Relaxed structures from a DFT study of a proton bound to N at the 180° domain wall on (21-30) in wurtzite GaN

They can include metastable forms and reference structures, such as a clean host or a free molecule. Learned potentials proposed many of the starting structures, and made any amorphous part.

The defect with the wall at one place (Ga108HN108, charge +1), relaxed in r2SCAN+rVV10:
217
Lattice="10.3488 0 0 0 8.4054 0 -0.0001 2.9988 28.1843" pbc="T T T"
N 2.779 0.244 0.389
N 7.955 0.244 0.391
Ga 4.754 0.259 0.397
Ga 9.929 0.259 0.397
N 0.192 2.03 0.741
Ga 2.168 2.013 0.742
N 5.367 2.029 0.742
Ga 7.342 2.013 0.744
N 2.776 5.658 1.44
N 7.951 5.658 1.442
Ga 4.756 5.661 1.45
Ga 9.931 5.661 1.45
Ga 2.148 7.443 1.745
Ga 7.322 7.443 1.747
N 0.209 7.451 1.758
N 5.384 7.451 1.758
Ga 4.735 2.65 2.446
Ga 9.909 2.65 2.446
N 2.793 2.652 2.453
N 7.968 2.652 2.454
N 0.208 4.442 2.803
Ga 2.15 4.448 2.79
N 5.382 4.442 2.803
Ga 7.325 4.448 2.792
N 2.791 8.054 3.486
Ga 4.737 8.057 3.49
N 7.965 8.054 3.488
Ga 9.911 8.057 3.49
N 0.204 1.449 3.838
Ga 2.152 1.446 3.833
N 5.379 1.449 3.838
Ga 7.327 1.446 3.835
N 2.792 5.049 4.531
Ga 4.74 5.049 4.531
N 7.967 5.049 4.534
Ga 9.914 5.05 4.531
N 0.206 6.851 4.873
Ga 2.156 6.851 4.864
N 5.38 6.851 4.873
Ga 7.33 6.851 4.868
N 2.794 2.05 5.569
Ga 4.743 2.049 5.564
N 7.968 2.05 5.572
Ga 9.917 2.049 5.564
N 0.207 3.849 5.92
Ga 2.156 3.849 5.909
N 5.382 3.849 5.92
Ga 7.33 3.85 5.913
N 2.795 7.453 6.604
Ga 4.744 7.452 6.6
N 7.969 7.453 6.609
Ga 9.917 7.453 6.599
Ga 2.157 0.846 6.945
Ga 7.33 0.848 6.949
N 0.208 0.847 6.956
N 5.382 0.847 6.956
Ga 4.747 4.451 7.645
Ga 9.919 4.452 7.643
N 2.796 4.451 7.651
N 7.971 4.451 7.657
N 0.208 6.254 7.993
Ga 2.155 6.253 7.976
N 5.383 6.253 7.994
Ga 7.329 6.253 7.983
N 2.796 1.445 8.687
N 7.971 1.448 8.692
Ga 4.745 1.451 8.677
Ga 9.918 1.45 8.676
N 0.21 3.249 9.04
Ga 2.158 3.242 9.015
N 5.385 3.248 9.04
Ga 7.331 3.246 9.027
N 2.802 6.861 9.716
Ga 4.745 6.855 9.718
N 7.974 6.859 9.731
Ga 9.916 6.857 9.716
N 5.387 8.65 10.071
N 0.21 8.651 10.076
Ga 2.154 8.65 10.066
Ga 7.327 8.653 10.07
N 2.807 3.846 10.762
Ga 4.746 3.857 10.767
N 7.984 3.853 10.78
Ga 9.926 3.86 10.759
Ga 2.193 5.634 11.049
N 5.365 5.646 11.086
Ga 7.342 5.642 11.07
N 0.206 5.655 11.087
N 2.789 9.265 11.783
Ga 4.768 9.287 11.771
N 7.954 9.274 11.791
Ga 9.923 9.305 11.764
Ga 2.189 2.631 12.108
Ga 7.339 2.64 12.128
N 0.207 2.657 12.146
N 5.368 2.654 12.139
N 2.271 6.258 12.912
Ga 5.419 6.271 12.915
N 7.401 6.254 12.931
Ga 0.343 6.385 12.868
H 9.563 4.68 13.19
Ga 2.874 8.036 13.275
N 4.837 8.046 13.274
Ga 8.013 8.027 13.273
N 9.994 8.071 13.279
Ga 0.338 3.143 14.016
N 2.271 3.239 13.973
Ga 5.416 3.246 13.981
N 7.403 3.256 13.985
N 9.918 4.989 14.112
Ga 2.877 5.036 14.266
N 4.812 5.051 14.294
Ga 7.891 5.061 14.336
Ga 0.286 8.643 14.992
N 2.223 8.649 14.986
Ga 5.459 8.649 14.987
N 7.401 8.654 14.992
Ga 2.885 2.032 15.346
N 4.816 2.034 15.344
Ga 8.029 2.047 15.339
N 9.978 2.02 15.362
N 2.207 5.636 16
Ga 5.424 5.653 16.048
Ga 0.301 5.672 16.119
N 7.379 5.659 16.064
Ga 2.862 7.449 16.376
N 9.974 7.431 16.358
N 4.803 7.451 16.375
Ga 8.019 7.459 16.389
Ga 0.28 2.626 17.092
N 2.222 2.634 17.067
Ga 5.448 2.639 17.083
N 7.396 2.64 17.073
Ga 2.857 4.431 17.418
N 4.8 4.441 17.413
Ga 8.016 4.437 17.434
N 9.972 4.433 17.388
Ga 0.27 8.044 18.124
N 2.215 8.039 18.099
Ga 5.441 8.046 18.119
N 7.392 8.048 18.112
Ga 2.859 9.841 18.466
N 4.805 9.845 18.456
Ga 8.026 9.847 18.471
N 9.977 9.838 18.456
N 2.213 5.04 19.136
Ga 0.268 5.04 19.162
Ga 5.44 5.043 19.16
N 7.391 5.042 19.152
Ga 2.856 6.841 19.5
N 4.803 6.843 19.493
Ga 8.026 6.843 19.506
N 9.976 6.838 19.487
Ga 0.27 10.44 20.202
N 2.216 10.442 20.185
Ga 5.441 10.445 20.201
N 7.391 10.446 20.192
Ga 2.855 3.838 20.538
N 4.802 3.841 20.531
Ga 8.026 3.84 20.546
N 9.977 3.837 20.523
Ga 0.268 7.442 21.236
N 2.216 7.442 21.221
Ga 5.442 7.444 21.237
N 7.391 7.444 21.227
Ga 2.856 9.242 21.582
N 4.804 9.244 21.575
Ga 8.028 9.243 21.585
N 9.978 9.241 21.574
Ga 0.268 4.44 22.272
N 2.216 4.441 22.259
Ga 5.442 4.441 22.274
N 7.391 4.442 22.266
Ga 2.856 6.241 22.618
N 4.804 6.242 22.611
Ga 8.03 6.242 22.621
N 9.979 6.24 22.609
Ga 0.268 9.844 23.317
N 2.217 9.845 23.306
Ga 5.442 9.845 23.317
N 7.392 9.845 23.309
N 9.98 3.241 23.647
Ga 2.858 3.241 23.651
N 4.805 3.242 23.65
Ga 8.033 3.241 23.655
Ga 0.271 6.844 24.348
N 2.219 6.841 24.342
Ga 5.445 6.845 24.35
N 7.393 6.842 24.345
Ga 2.86 8.639 24.693
N 4.807 8.642 24.694
Ga 8.035 8.639 24.695
N 9.981 8.642 24.694
Ga 0.272 3.842 25.391
N 2.215 3.848 25.377
Ga 5.446 3.843 25.393
N 7.389 3.848 25.38
Ga 2.862 5.64 25.737
N 4.803 5.639 25.728
Ga 8.036 5.64 25.738
N 9.978 5.638 25.727
N 2.213 9.244 26.422
N 7.387 9.245 26.424
Ga 0.274 9.253 26.437
Ga 5.449 9.253 26.438
Ga 2.841 11.035 26.732
N 4.82 11.038 26.74
Ga 8.014 11.034 26.734
N 9.994 11.038 26.739
Ga 0.254 6.277 27.44
N 2.229 6.261 27.439
Ga 5.428 6.277 27.441
N 7.404 6.261 27.441
Ga 2.842 8.031 27.786
N 4.817 8.046 27.792
Ga 8.016 8.031 27.788
N 9.991 8.046 27.791

The defect with the wall at one place (Ga108HN108, charge +1), relaxed in r2SCAN+rVV10:
217
Lattice="10.3488 0 0 0 8.4054 0 -0.0001 2.9988 28.1843" pbc="T T T"
N 2.781 0.246 0.392
N 7.955 0.246 0.39
Ga 4.756 0.263 0.398
Ga 9.931 0.262 0.399
N 0.193 2.033 0.742
Ga 2.169 2.015 0.744
N 5.368 2.033 0.741
Ga 7.344 2.015 0.742
N 2.776 5.659 1.441
Ga 4.756 5.664 1.449
N 7.951 5.659 1.44
Ga 9.93 5.663 1.451
Ga 2.147 7.444 1.746
Ga 7.322 7.444 1.744
N 0.208 7.453 1.761
N 5.383 7.453 1.759
Ga 4.733 2.651 2.445
Ga 9.907 2.651 2.447
N 2.791 2.652 2.456
N 7.966 2.652 2.454
N 0.205 4.443 2.804
Ga 2.147 4.448 2.789
N 5.379 4.443 2.801
Ga 7.322 4.449 2.788
N 2.786 8.052 3.49
Ga 4.733 8.056 3.489
N 7.961 8.053 3.487
Ga 9.907 8.056 3.493
N 0.199 1.448 3.84
Ga 2.147 1.444 3.834
N 5.374 1.448 3.836
Ga 7.322 1.445 3.832
N 2.786 5.047 4.532
Ga 4.733 5.048 4.527
N 7.961 5.048 4.53
Ga 9.908 5.048 4.531
N 0.199 6.849 4.879
Ga 2.149 6.848 4.868
N 5.374 6.849 4.873
Ga 7.324 6.849 4.864
N 2.786 2.045 5.572
Ga 4.734 2.046 5.561
N 7.961 2.047 5.57
Ga 9.909 2.045 5.566
N 0.198 3.846 5.92
Ga 2.146 3.846 5.906
N 5.373 3.845 5.913
Ga 7.322 3.847 5.904
N 2.784 7.446 6.613
Ga 4.733 7.449 6.597
N 7.96 7.45 6.607
Ga 9.909 7.448 6.606
Ga 2.146 0.842 6.948
Ga 7.321 0.844 6.943
N 0.198 0.844 6.961
N 5.372 0.843 6.955
N 2.784 4.444 7.648
Ga 4.732 4.444 7.634
N 7.959 4.448 7.647
Ga 9.907 4.444 7.645
N 0.196 6.244 8.005
Ga 2.143 6.242 7.987
N 5.371 6.245 7.989
Ga 7.32 6.248 7.977
N 2.783 1.441 8.694
Ga 4.732 1.444 8.678
N 7.958 1.446 8.687
Ga 9.908 1.442 8.686
N 0.193 3.246 9.043
Ga 2.139 3.243 9.015
N 5.371 3.246 9.029
Ga 7.319 3.245 9.013
N 2.773 6.834 9.738
Ga 4.722 6.848 9.701
Ga 9.908 6.844 9.727
N 7.96 6.851 9.723
N 0.193 8.643 10.082
Ga 2.137 8.636 10.057
N 5.368 8.64 10.07
Ga 7.315 8.648 10.052
Ga 4.723 3.851 10.745
Ga 9.909 3.838 10.775
N 2.784 3.854 10.757
N 7.963 3.855 10.759
Ga 2.125 5.638 11.121
N 5.371 5.644 11.1
Ga 7.309 5.647 11.072
N 0.177 5.641 11.151
N 2.785 9.222 11.809
Ga 4.721 9.242 11.793
Ga 9.914 9.245 11.815
N 7.972 9.26 11.794
N 0.213 2.624 12.132
Ga 2.195 2.618 12.088
N 5.34 2.627 12.101
Ga 7.33 2.639 12.093
N 2.789 6.247 12.843
Ga 4.738 6.318 12.776
N 7.895 6.262 12.834
Ga 9.857 6.257 12.851
N 0.164 8.021 13.19
Ga 2.147 8.021 13.173
N 5.367 8.066 13.18
Ga 7.34 8.079 13.155
N 2.322 3.241 13.947
Ga 5.361 3.159 13.94
N 7.378 3.248 13.94
Ga 0.345 3.204 13.958
Ga 7.242 5.121 14.2
Ga 2.894 5.017 14.316
N 10.156 5.018 14.339
N 5.013 5.057 14.287
H 9.218 4.778 14.653
Ga 0.248 8.659 15.027
N 2.227 8.653 15.009
Ga 5.449 8.656 15.032
N 7.429 8.678 15.001
Ga 2.868 2.021 15.343
Ga 8.049 2.073 15.311
N 9.995 2.06 15.326
N 4.801 2.03 15.358
N 2.304 5.652 16.03
N 7.368 5.676 16.026
Ga 0.37 5.683 16.088
Ga 5.406 5.682 16.132
N 9.998 7.443 16.384
Ga 2.872 7.477 16.384
N 4.807 7.473 16.395
Ga 8.051 7.462 16.362
N 2.231 2.646 17.065
Ga 5.473 2.648 17.086
Ga 0.287 2.656 17.079
N 7.417 2.661 17.051
Ga 2.874 4.431 17.448
N 4.814 4.435 17.442
Ga 8.051 4.459 17.4
N 10.005 4.465 17.403
Ga 0.283 8.063 18.131
N 2.23 8.053 18.112
Ga 5.468 8.066 18.139
N 7.414 8.057 18.096
N 9.993 9.863 18.45
Ga 2.87 9.854 18.468
N 4.821 9.86 18.458
Ga 8.045 9.861 18.454
N 7.414 5.055 19.13
Ga 0.279 5.055 19.165
N 2.228 5.053 19.151
Ga 5.466 5.052 19.178
Ga 2.871 6.853 19.506
N 4.821 6.852 19.495
Ga 8.046 6.858 19.498
N 9.993 6.856 19.495
Ga 0.282 10.457 20.198
N 2.231 10.456 20.188
Ga 5.458 10.458 20.204
N 7.406 10.457 20.18
Ga 2.868 3.851 20.548
N 4.818 3.851 20.54
Ga 8.044 3.852 20.535
N 9.991 3.852 20.532
Ga 0.282 7.455 21.239
N 2.231 7.453 21.228
Ga 5.456 7.455 21.241
N 7.404 7.454 21.222
Ga 2.868 9.254 21.584
N 4.817 9.255 21.575
Ga 8.043 9.255 21.578
N 9.991 9.256 21.572
Ga 0.279 4.451 22.276
N 2.228 4.452 22.267
Ga 5.456 4.451 22.281
N 7.404 4.452 22.259
Ga 2.867 6.252 22.622
N 4.816 6.251 22.614
Ga 8.042 6.253 22.617
N 9.99 6.252 22.612
Ga 0.278 9.854 23.316
N 2.228 9.854 23.308
Ga 5.453 9.854 23.318
N 7.403 9.854 23.304
Ga 2.868 3.249 23.656
N 4.816 3.25 23.653
Ga 8.043 3.25 23.65
N 9.99 3.251 23.65
N 2.228 6.849 24.346
N 7.402 6.849 24.343
Ga 0.28 6.853 24.35
Ga 5.455 6.854 24.351
Ga 2.869 8.647 24.694
Ga 8.043 8.648 24.691
N 4.815 8.651 24.694
N 9.99 8.651 24.693
Ga 0.279 3.85 25.394
Ga 5.454 3.849 25.395
N 2.222 3.855 25.381
N 7.397 3.855 25.378
Ga 2.869 5.647 25.739
N 4.81 5.646 25.728
Ga 8.043 5.647 25.736
N 9.985 5.646 25.728
N 2.219 9.25 26.424
Ga 0.28 9.259 26.438
Ga 5.455 9.259 26.438
N 7.393 9.25 26.421
Ga 2.845 11.04 26.734
N 4.825 11.044 26.742
Ga 8.021 11.04 26.732
N 10 11.044 26.741
Ga 0.258 6.282 27.441
N 2.234 6.264 27.442
Ga 5.433 6.283 27.441
N 7.408 6.265 27.44
Ga 2.845 8.035 27.785
Ga 8.02 8.036 27.784
N 4.82 8.052 27.791
N 9.995 8.052 27.792

The defect with the wall at one place (Ga108HN108, charge +1), relaxed in r2SCAN+rVV10:
217
Lattice="10.3488 0 0 0 8.4054 0 -0.0001 2.9988 28.1843" pbc="T T T"
N 2.782 0.243 0.395
N 7.957 0.243 0.391
Ga 4.757 0.26 0.4
Ga 9.932 0.26 0.399
N 0.194 2.03 0.744
Ga 2.17 2.013 0.746
N 5.369 2.03 0.744
Ga 7.345 2.012 0.744
N 2.777 5.657 1.445
N 7.952 5.657 1.442
Ga 4.757 5.662 1.452
Ga 9.931 5.661 1.452
Ga 2.148 7.442 1.749
Ga 7.323 7.442 1.746
N 0.209 7.451 1.762
N 5.384 7.451 1.761
Ga 4.733 2.65 2.447
Ga 9.908 2.65 2.447
N 2.792 2.652 2.458
N 7.966 2.651 2.456
N 0.205 4.442 2.806
Ga 2.148 4.448 2.794
N 5.38 4.442 2.805
Ga 7.323 4.447 2.791
N 2.786 8.053 3.493
Ga 4.733 8.056 3.491
N 7.962 8.053 3.489
Ga 9.908 8.056 3.492
N 0.2 1.449 3.841
Ga 2.148 1.445 3.838
N 5.374 1.449 3.839
Ga 7.322 1.445 3.834
N 2.786 5.048 4.537
Ga 4.733 5.049 4.53
N 7.961 5.048 4.533
Ga 9.908 5.049 4.532
N 0.2 6.85 4.878
Ga 2.149 6.85 4.872
N 5.374 6.849 4.875
Ga 7.324 6.85 4.866
N 2.786 2.049 5.576
Ga 4.734 2.048 5.563
N 7.961 2.049 5.571
Ga 9.909 2.048 5.565
N 0.199 3.848 5.922
Ga 2.147 3.849 5.915
N 5.373 3.847 5.919
Ga 7.322 3.848 5.909
N 2.784 7.451 6.617
Ga 4.733 7.452 6.598
N 7.961 7.451 6.609
Ga 9.909 7.452 6.603
Ga 7.321 0.846 6.944
N 0.198 0.847 6.96
Ga 2.146 0.847 6.952
N 5.372 0.846 6.956
Ga 4.731 4.449 7.639
Ga 9.907 4.45 7.644
N 7.958 4.449 7.651
N 2.783 4.45 7.659
N 0.197 6.25 8
N 5.371 6.25 7.99
Ga 2.145 6.251 7.995
Ga 7.32 6.25 7.981
N 2.783 1.449 8.696
Ga 4.731 1.447 8.676
N 7.956 1.447 8.688
Ga 9.905 1.449 8.68
N 0.195 3.25 9.043
Ga 2.143 3.249 9.034
N 5.367 3.247 9.036
Ga 7.317 3.245 9.02
N 2.775 6.85 9.75
Ga 4.723 6.855 9.702
N 7.961 6.852 9.727
Ga 9.911 6.855 9.718
N 5.366 8.65 10.073
Ga 7.315 8.65 10.057
N 0.195 8.656 10.076
Ga 2.14 8.658 10.071
Ga 4.716 3.85 10.748
N 7.959 3.845 10.765
N 2.771 3.85 10.784
Ga 9.905 3.853 10.759
Ga 2.134 5.645 11.129
N 5.374 5.643 11.088
Ga 7.313 5.638 11.075
N 0.182 5.656 11.135
N 2.771 9.27 11.822
Ga 4.713 9.255 11.789
N 7.971 9.255 11.799
Ga 9.914 9.254 11.8
N 5.38 2.638 12.123
Ga 7.316 2.635 12.126
N 0.187 2.653 12.169
Ga 2.135 2.667 12.181
N 7.89 6.243 12.848
Ga 4.784 6.32 12.772
Ga 9.822 6.302 12.816
N 2.825 6.266 12.856
N 0.173 8.041 13.173
Ga 2.159 8.04 13.169
N 5.364 8.079 13.169
Ga 7.334 8.063 13.154
H 0.971 4.923 13.82
Ga 4.824 3.172 13.853
N 7.86 3.247 13.881
Ga 9.837 3.218 13.857
N 2.807 3.258 13.89
N 0.032 5.039 14.196
Ga 7.293 5.032 14.216
N 5.174 5.061 14.258
Ga 2.948 5.089 14.36
Ga 5.442 8.642 15.03
N 7.414 8.625 15.008
Ga 0.25 8.659 15.017
N 2.228 8.65 15.013
Ga 2.854 2.009 15.375
N 4.841 2.009 15.377
Ga 7.989 1.993 15.385
N 9.967 2.021 15.357
Ga 0.333 5.643 16.037
N 7.404 5.639 16.037
N 2.297 5.652 16.049
Ga 5.453 5.669 16.132
N 4.809 7.449 16.392
Ga 8.063 7.424 16.366
N 10.007 7.416 16.363
Ga 2.873 7.474 16.396
Ga 0.284 2.642 17.064
N 2.229 2.646 17.076
Ga 5.466 2.641 17.093
N 7.404 2.647 17.085
N 4.816 4.431 17.437
Ga 8.063 4.44 17.41
N 10.012 4.449 17.388
Ga 2.878 4.43 17.456
Ga 0.283 8.043 18.118
N 2.23 8.048 18.117
N 7.417 8.038 18.095
Ga 5.47 8.054 18.135
N 9.997 9.846 18.447
Ga 2.87 9.846 18.477
N 4.819 9.847 18.465
Ga 8.05 9.838 18.47
N 7.417 5.04 19.137
Ga 0.283 5.044 19.154
N 2.231 5.046 19.157
Ga 5.469 5.041 19.178
Ga 2.874 6.846 19.51
N 4.824 6.843 19.497
Ga 8.047 6.843 19.501
N 9.995 6.843 19.491
Ga 0.283 10.444 20.195
N 2.232 10.449 20.194
Ga 5.459 10.446 20.207
N 7.407 10.443 20.188
N 4.82 3.841 20.541
Ga 8.047 3.84 20.539
N 9.994 3.841 20.525
Ga 2.87 3.842 20.552
Ga 0.283 7.445 21.236
N 2.232 7.446 21.23
Ga 5.458 7.445 21.242
N 7.407 7.443 21.224
Ga 2.869 9.245 21.588
N 4.818 9.244 21.579
Ga 8.045 9.243 21.585
N 9.993 9.245 21.572
Ga 0.281 4.442 22.272
N 2.229 4.444 22.27
Ga 5.457 4.442 22.282
N 7.406 4.442 22.262
Ga 2.869 6.244 22.624
N 4.818 6.242 22.616
Ga 8.044 6.243 22.619
N 9.992 6.242 22.611
Ga 0.28 9.846 23.317
N 2.229 9.847 23.312
Ga 5.455 9.846 23.322
N 7.404 9.846 23.309
N 9.992 3.243 23.649
Ga 2.87 3.242 23.658
N 4.817 3.243 23.655
Ga 8.045 3.242 23.654
Ga 0.281 6.846 24.35
N 2.229 6.843 24.348
N 7.404 6.842 24.345
Ga 5.456 6.846 24.353
Ga 2.87 8.641 24.697
N 4.817 8.643 24.698
Ga 8.045 8.64 24.694
N 9.991 8.644 24.695
Ga 0.281 3.843 25.393
N 2.223 3.849 25.383
Ga 5.455 3.844 25.397
N 7.398 3.849 25.38
Ga 2.87 5.641 25.741
N 4.812 5.639 25.731
Ga 8.045 5.641 25.739
N 9.986 5.639 25.729
N 2.22 9.245 26.426
N 7.394 9.245 26.424
Ga 0.281 9.254 26.439
Ga 5.456 9.254 26.441
Ga 2.846 11.035 26.737
N 4.826 11.039 26.745
Ga 8.022 11.034 26.734
N 10.001 11.039 26.742
Ga 0.259 6.278 27.442
N 2.235 6.261 27.444
Ga 5.433 6.279 27.443
N 7.409 6.261 27.442
Ga 2.846 8.031 27.789
N 4.821 8.048 27.795
Ga 8.021 8.031 27.787
N 9.996 8.047 27.794

The defect with the wall at one place (Ga108HN108, charge +1), relaxed in r2SCAN+rVV10:
217
Lattice="10.3488 0 0 0 8.4054 0 -0.0001 2.9988 28.1843" pbc="T T T"
N 2.782 0.244 0.394
N 7.956 0.244 0.391
Ga 4.757 0.261 0.399
Ga 9.931 0.26 0.399
N 0.194 2.031 0.744
Ga 2.169 2.013 0.746
N 5.368 2.031 0.744
Ga 7.345 2.013 0.744
N 2.777 5.657 1.445
N 7.951 5.657 1.442
Ga 4.756 5.662 1.452
Ga 9.931 5.662 1.452
Ga 2.148 7.443 1.749
Ga 7.322 7.443 1.746
N 0.209 7.452 1.761
N 5.384 7.452 1.761
Ga 4.733 2.65 2.447
Ga 9.908 2.65 2.448
N 2.792 2.651 2.459
N 7.966 2.651 2.456
N 0.205 4.442 2.806
Ga 2.148 4.448 2.794
N 5.38 4.442 2.805
Ga 7.323 4.447 2.791
N 2.786 8.052 3.493
Ga 4.733 8.056 3.49
N 7.961 8.053 3.489
Ga 9.908 8.056 3.492
N 0.2 1.449 3.841
Ga 2.148 1.445 3.838
N 5.374 1.448 3.839
Ga 7.322 1.445 3.834
N 2.786 5.048 4.537
Ga 4.733 5.048 4.531
N 7.961 5.048 4.533
Ga 9.908 5.049 4.533
N 0.2 6.85 4.878
Ga 2.149 6.85 4.872
N 5.374 6.849 4.874
Ga 7.324 6.85 4.865
N 2.785 2.048 5.577
Ga 4.734 2.047 5.564
N 7.96 2.048 5.572
Ga 9.909 2.048 5.566
N 0.198 3.848 5.923
Ga 2.147 3.849 5.915
N 5.373 3.847 5.919
Ga 7.322 3.848 5.909
N 2.784 7.45 6.617
Ga 4.732 7.452 6.596
N 7.96 7.451 6.608
Ga 9.909 7.452 6.602
Ga 7.321 0.845 6.946
N 0.197 0.847 6.961
Ga 2.146 0.847 6.954
N 5.372 0.845 6.957
Ga 4.731 4.447 7.639
Ga 9.907 4.449 7.645
N 2.783 4.449 7.66
N 7.958 4.449 7.652
N 0.197 6.249 7.998
Ga 2.144 6.25 7.994
N 5.37 6.249 7.988
Ga 7.32 6.25 7.979
N 2.782 1.448 8.698
Ga 4.73 1.447 8.676
N 7.956 1.446 8.69
Ga 9.905 1.449 8.681
N 0.194 3.25 9.046
Ga 2.142 3.248 9.034
N 5.367 3.247 9.037
Ga 7.317 3.245 9.021
N 2.774 6.848 9.747
Ga 4.721 6.854 9.698
N 7.961 6.852 9.723
Ga 9.91 6.854 9.714
N 5.366 8.647 10.074
Ga 7.317 8.649 10.063
N 0.195 8.654 10.078
Ga 2.141 8.656 10.076
Ga 4.718 3.848 10.752
N 7.958 3.847 10.767
Ga 9.905 3.85 10.767
N 2.771 3.851 10.786
Ga 2.135 5.649 11.13
N 5.374 5.645 11.084
Ga 7.313 5.643 11.073
N 0.182 5.657 11.132
N 7.963 9.246 11.805
N 2.767 9.258 11.828
Ga 4.713 9.256 11.784
Ga 9.911 9.257 11.796
N 5.375 2.641 12.131
Ga 7.315 2.633 12.12
N 0.182 2.656 12.178
Ga 2.134 2.66 12.169
Ga 4.785 6.317 12.765
N 7.884 6.252 12.843
Ga 9.821 6.295 12.808
N 2.821 6.269 12.855
N 0.189 8.041 13.192
Ga 2.134 8.045 13.213
N 5.379 8.081 13.195
Ga 7.314 8.075 13.201
H 0.957 4.909 13.817
Ga 4.788 3.147 13.878
N 2.828 3.235 13.907
N 7.89 3.239 13.89
Ga 9.824 3.19 13.901
N 0.018 5.034 14.191
Ga 7.297 5.034 14.201
N 5.165 5.053 14.247
Ga 2.955 5.088 14.353
N 2.767 8.665 14.923
Ga 4.745 8.669 14.919
N 7.969 8.654 14.911
Ga 9.944 8.671 14.915
N 0.185 2.049 15.261
Ga 2.166 2.041 15.266
N 5.377 2.02 15.285
Ga 7.343 2.005 15.28
Ga 0.331 5.647 16.024
N 2.292 5.639 16.039
N 7.4 5.634 16.023
Ga 5.453 5.675 16.116
Ga 2.85 7.444 16.435
N 4.823 7.437 16.41
Ga 8.043 7.402 16.399
N 10.027 7.405 16.383
Ga 0.262 2.655 17.118
N 2.242 2.651 17.102
Ga 5.446 2.654 17.13
N 7.426 2.651 17.099
N 4.815 4.441 17.431
Ga 8.063 4.435 17.402
N 10.007 4.46 17.387
Ga 2.879 4.424 17.452
Ga 0.282 8.043 18.112
N 7.412 8.043 18.099
N 2.224 8.052 18.127
Ga 5.469 8.055 18.124
Ga 2.871 9.849 18.469
N 4.816 9.842 18.466
Ga 8.049 9.843 18.461
N 9.99 9.838 18.455
N 7.417 5.044 19.131
Ga 5.47 5.049 19.176
Ga 0.284 5.052 19.155
N 2.232 5.051 19.154
Ga 2.876 6.846 19.517
N 4.825 6.848 19.497
Ga 8.049 6.843 19.505
N 9.995 6.848 19.493
Ga 0.286 10.445 20.202
N 2.233 10.448 20.193
Ga 5.461 10.447 20.21
N 7.407 10.443 20.186
Ga 2.869 3.843 20.548
N 4.82 3.843 20.536
Ga 8.046 3.841 20.534
N 9.995 3.843 20.522
Ga 0.283 7.447 21.237
N 2.232 7.448 21.233
Ga 5.458 7.448 21.242
N 7.406 7.446 21.225
Ga 2.869 9.248 21.588
N 4.818 9.246 21.58
Ga 8.044 9.246 21.584
N 9.993 9.246 21.575
Ga 0.281 4.444 22.271
N 2.229 4.445 22.268
Ga 5.457 4.444 22.279
N 7.406 4.444 22.259
Ga 2.869 6.245 22.625
N 4.818 6.244 22.615
Ga 8.044 6.244 22.619
N 9.992 6.243 22.611
Ga 0.28 9.848 23.319
N 2.229 9.848 23.312
Ga 5.455 9.848 23.322
N 7.404 9.847 23.309
N 9.991 3.245 23.649
Ga 2.869 3.244 23.657
N 4.817 3.245 23.654
Ga 8.044 3.244 23.652
N 2.229 6.844 24.349
N 7.404 6.843 24.344
Ga 0.281 6.847 24.35
Ga 5.456 6.847 24.353
Ga 2.87 8.642 24.697
N 4.817 8.645 24.698
Ga 8.045 8.641 24.694
N 9.991 8.644 24.695
Ga 0.28 3.845 25.393
Ga 5.455 3.845 25.396
N 7.398 3.85 25.378
N 2.223 3.85 25.383
Ga 2.87 5.642 25.741
N 4.811 5.641 25.731
Ga 8.044 5.642 25.738
N 9.986 5.64 25.729
N 2.22 9.246 26.427
N 7.394 9.245 26.424
Ga 0.281 9.254 26.439
Ga 5.455 9.255 26.441
Ga 2.846 11.036 26.736
N 4.826 11.04 26.744
Ga 8.021 11.035 26.733
N 10.001 11.04 26.742
Ga 0.259 6.279 27.442
N 2.235 6.261 27.444
Ga 5.433 6.28 27.443
N 7.409 6.261 27.442
Ga 2.845 8.032 27.789
N 4.821 8.048 27.795
Ga 8.021 8.031 27.787
N 9.996 8.048 27.794
